Relaxed structures from a DFT study of the Σ83 (119)[1-10] symmetric tilt grain boundary in fcc Ir

They can include metastable forms and reference structures, such as a clean host or a free molecule. Learned potentials proposed many of the starting structures, and made any amorphous part.

One form of the boundary (Ir56), relaxed in r2SCAN:
{"group": "Cmc2_1", "cell": {"a": 2.719, "b": 24.77, "c": 24.2}, "sites": [["Ir", "4a", 0, 0.0174, 0.2899], ["Ir", "4a", 0, 0.0384, 0.452], ["Ir", "4a", 0, 0.0423, 0.1269], ["Ir", "4a", 0, 0.0634, 0.6086], ["Ir", "4a", 0, 0.0682, 0.9705], ["Ir", "4a", 0, 0.0958, 0.8115], ["Ir", "4a", 0, 0.1151, 0.7001], ["Ir", "4a", 0, 0.1312, 0.2877], ["Ir", "4a", 0, 0.1479, 0.4385], ["Ir", "4a", 0, 0.1528, 0.1494], ["Ir", "4a", 0, 0.1693, 0.5997], ["Ir", "4a", 0, 0.1748, 0.99], ["Ir", "4a", 0, 0.2028, 0.8404], ["Ir", "4a", 0, 0.2562, 0.4255], ["Ir", "4a", 0, 0.2596, 0.1594], ["Ir", "4a", 0, 0.282, 0.5763], ["Ir", "4a", 0, 0.2865, 0.7408], ["Ir", "4a", 0, 0.2869, 0.0113], ["Ir", "4a", 0, 0.3063, 0.8544], ["Ir", "4a", 0, 0.3107, 0.2509], ["Ir", "4a", 0, 0.3666, 0.4015], ["Ir", "4a", 0, 0.3902, 0.5607], ["Ir", "4a", 0, 0.3948, 0.0238], ["Ir", "4a", 0, 0.4191, 0.8673], ["Ir", "4a", 0, 0.4196, 0.7123], ["Ir", "4a", 0, 0.4726, 0.3779], ["Ir", "4a", 0, 0.4764, 0.1993], ["Ir", "4a", 0, 0.4979, 0.5396]]}

One form of the boundary (Ir54), relaxed in r2SCAN:
{"group": "Cmc2_1", "cell": {"a": 2.719, "b": 24.77, "c": 23.352}, "sites": [["Ir", "4a", 0, 0.0077, 0.1893], ["Ir", "4a", 0, 0.0227, 0.0314], ["Ir", "4a", 0, 0.0468, 0.8694], ["Ir", "4a", 0, 0.0624, 0.3479], ["Ir", "4a", 0, 0.0861, 0.5161], ["Ir", "4a", 0, 0.1016, 0.6854], ["Ir", "4a", 0, 0.1347, 0.048], ["Ir", "4a", 0, 0.1521, 0.8808], ["Ir", "4a", 0, 0.1573, 0.1645], ["Ir", "4a", 0, 0.1674, 0.3298], ["Ir", "4a", 0, 0.1904, 0.4941], ["Ir", "4a", 0, 0.2395, 0.0533], ["Ir", "4a", 0, 0.2465, 0.643], ["Ir", "4a", 0, 0.2674, 0.9032], ["Ir", "4a", 0, 0.2777, 0.3187], ["Ir", "4a", 0, 0.2852, 0.7447], ["Ir", "4a", 0, 0.3045, 0.4688], ["Ir", "4a", 0, 0.3122, 0.2158], ["Ir", "4a", 0, 0.3461, 0.0929], ["Ir", "4a", 0, 0.3739, 0.9219], ["Ir", "4a", 0, 0.3918, 0.2897], ["Ir", "4a", 0, 0.3989, 0.7502], ["Ir", "4a", 0, 0.4111, 0.4591], ["Ir", "4a", 0, 0.428, 0.6192], ["Ir", "4a", 0, 0.4579, 0.1059], ["Ir", "4a", 0, 0.4795, 0.942], ["Ir", "4a", 0, 0.4961, 0.2829]]}

One form of the boundary (Ir54), relaxed in r2SCAN:
{"group": "Cmc2_1", "cell": {"a": 2.719, "b": 24.77, "c": 23.373}, "sites": [["Ir", "4a", 0, 0.0146, 0.3331], ["Ir", "4a", 0, 0.0278, 0.1703], ["Ir", "4a", 0, 0.0535, 0.0121], ["Ir", "4a", 0, 0.0562, 0.4911], ["Ir", "4a", 0, 0.0801, 0.6584], ["Ir", "4a", 0, 0.0949, 0.8243], ["Ir", "4a", 0, 0.1413, 0.1922], ["Ir", "4a", 0, 0.1468, 0.3102], ["Ir", "4a", 0, 0.1599, 0.0258], ["Ir", "4a", 0, 0.1621, 0.4745], ["Ir", "4a", 0, 0.1849, 0.6393], ["Ir", "4a", 0, 0.1867, 0.8715], ["Ir", "4a", 0, 0.2465, 0.1995], ["Ir", "4a", 0, 0.2529, 0.3024], ["Ir", "4a", 0, 0.2716, 0.459], ["Ir", "4a", 0, 0.272, 0.0465], ["Ir", "4a", 0, 0.2945, 0.886], ["Ir", "4a", 0, 0.2973, 0.6153], ["Ir", "4a", 0, 0.3531, 0.2364], ["Ir", "4a", 0, 0.3791, 0.0655], ["Ir", "4a", 0, 0.3852, 0.432], ["Ir", "4a", 0, 0.4043, 0.6012], ["Ir", "4a", 0, 0.4049, 0.898], ["Ir", "4a", 0, 0.4282, 0.7561], ["Ir", "4a", 0, 0.4643, 0.2485], ["Ir", "4a", 0, 0.485, 0.0831], ["Ir", "4a", 0, 0.4895, 0.4254]]}

One form of the boundary (Ir56), relaxed in r2SCAN:
{"group": "Cmc2_1", "cell": {"a": 2.719, "b": 24.77, "c": 24.225}, "sites": [["Ir", "4a", 0, 0.0093, 0.9511], ["Ir", "4a", 0, 0.0332, 0.7998], ["Ir", "4a", 0, 0.0649, 0.1305], ["Ir", "4a", 0, 0.0822, 0.2818], ["Ir", "4a", 0, 0.0863, 0.7049], ["Ir", "4a", 0, 0.1011, 0.4357], ["Ir", "4a", 0, 0.1161, 0.9787], ["Ir", "4a", 0, 0.1167, 0.5904], ["Ir", "4a", 0, 0.1394, 0.8077], ["Ir", "4a", 0, 0.1905, 0.2687], ["Ir", "4a", 0, 0.212, 0.426], ["Ir", "4a", 0, 0.2154, 0.1571], ["Ir", "4a", 0, 0.2222, 0.7397], ["Ir", "4a", 0, 0.2222, 0.9986], ["Ir", "4a", 0, 0.2279, 0.5813], ["Ir", "4a", 0, 0.2452, 0.8421], ["Ir", "4a", 0, 0.319, 0.4088], ["Ir", "4a", 0, 0.3272, 0.165], ["Ir", "4a", 0, 0.334, 0.0081], ["Ir", "4a", 0, 0.3436, 0.5737], ["Ir", "4a", 0, 0.354, 0.8535], ["Ir", "4a", 0, 0.371, 0.6965], ["Ir", "4a", 0, 0.4226, 0.384], ["Ir", "4a", 0, 0.4433, 0.0174], ["Ir", "4a", 0, 0.4537, 0.5401], ["Ir", "4a", 0, 0.4646, 0.8654], ["Ir", "4a", 0, 0.4699, 0.1223], ["Ir", "4a", 0, 0.486, 0.7181]]}

The cleaved cell (Ir54), relaxed in r2SCAN with forces of up to 0.15 eV/Å left:
54
Lattice="2.7188 0 0 1.3594 12.3848 0 0 0 36.3726" pbc="T T F"
Ir 2.72 1.799 7.035
Ir 1.36 11.493 7.384
Ir 1.36 8.821 7.8
Ir 1.36 6.144 8.225
Ir 1.36 3.49 8.473
Ir 1.36 0.721 8.992
Ir 2.72 10.434 9.39
Ir 2.72 7.766 9.809
Ir 2.72 5.067 10.219
Ir 2.72 2.405 10.637
Ir 1.36 12.09 11.089
Ir 1.36 9.421 11.509
Ir 1.36 6.733 11.941
Ir 1.36 4.043 12.341
Ir 1.36 1.373 12.738
Ir 2.72 11.072 13.234
Ir 2.72 8.381 13.595
Ir 2.72 5.657 14.045
Ir 2.72 2.994 14.483
Ir 2.72 0.364 14.881
Ir 1.36 10.004 15.311
Ir 1.36 7.348 15.677
Ir 1.36 4.574 16.194
Ir 1.36 1.978 16.649
Ir 2.72 11.693 16.927
Ir 2.72 8.874 17.445
Ir 2.72 6.261 17.639
Ir 2.72 3.635 18.49
Ir 2.72 0.879 18.763
Ir 1.36 10.597 18.929
Ir 2.72 6.123 20.036
Ir 2.72 8.752 20.219
Ir 1.36 2.342 20.543
Ir 2.72 11.999 20.741
Ir 1.36 4.626 21.655
Ir 1.36 7.291 21.992
Ir 1.36 10.017 22.273
Ir 2.72 0.259 22.883
Ir 2.72 2.845 23.048
Ir 2.72 5.664 23.705
Ir 2.72 8.366 24.07
Ir 2.72 11.004 24.445
Ir 1.36 1.326 24.9
Ir 1.36 3.958 25.281
Ir 1.36 6.71 25.763
Ir 1.36 9.371 26.19
Ir 1.36 12.049 26.61
Ir 2.72 2.328 27.014
Ir 2.72 4.999 27.369
Ir 2.72 7.781 27.944
Ir 2.72 10.426 28.192
Ir 1.36 0.728 28.614
Ir 1.36 3.402 29.01
Ir 1.36 6.066 29.338

The cleaved cell (Ir54), relaxed in r2SCAN with forces of up to 0.14 eV/Å left:
54
Lattice="2.7188 0 0 1.3594 12.3848 0 0 0 36.3726" pbc="T T F"
Ir 2.72 1.821 6.666
Ir 1.36 6.128 7.861
Ir 1.36 3.539 7.961
Ir 1.36 0.595 8.438
Ir 2.72 10.42 8.997
Ir 2.72 7.84 9.215
Ir 2.72 5.013 9.795
Ir 2.72 2.341 10.116
Ir 1.36 12.053 10.559
Ir 1.36 9.384 11.017
Ir 1.36 6.739 11.409
Ir 1.36 3.958 11.838
Ir 1.36 1.324 12.219
Ir 2.72 11.002 12.749
Ir 2.72 8.367 13.109
Ir 2.72 5.649 13.437
Ir 2.72 2.849 14.089
Ir 2.72 0.281 14.267
Ir 1.36 10.023 14.907
Ir 1.36 7.28 15.174
Ir 1.36 4.617 15.488
Ir 2.72 12.017 16.415
Ir 1.36 2.345 16.61
Ir 2.72 8.73 16.947
Ir 2.72 6.101 17.119
Ir 1.36 10.593 18.212
Ir 2.72 0.881 18.393
Ir 2.72 3.632 18.669
Ir 2.72 6.261 19.517
Ir 2.72 8.876 19.704
Ir 2.72 11.684 20.224
Ir 1.36 1.969 20.504
Ir 1.36 4.567 20.953
Ir 1.36 7.346 21.476
Ir 1.36 10.007 21.857
Ir 2.72 0.353 22.265
Ir 2.72 2.982 22.665
Ir 2.72 5.65 23.096
Ir 2.72 8.381 23.556
Ir 2.72 11.074 23.956
Ir 1.36 1.362 24.41
Ir 1.36 4.033 24.788
Ir 1.36 6.707 25.205
Ir 1.36 9.409 25.655
Ir 1.36 12.095 26.085
Ir 2.72 2.377 26.522
Ir 2.72 5.067 26.925
Ir 2.72 7.736 27.326
Ir 2.72 10.425 27.741
Ir 1.36 0.791 28.258
Ir 1.36 3.448 28.516
Ir 1.36 6.134 28.926
Ir 1.36 8.799 29.335
Ir 1.36 11.488 29.706
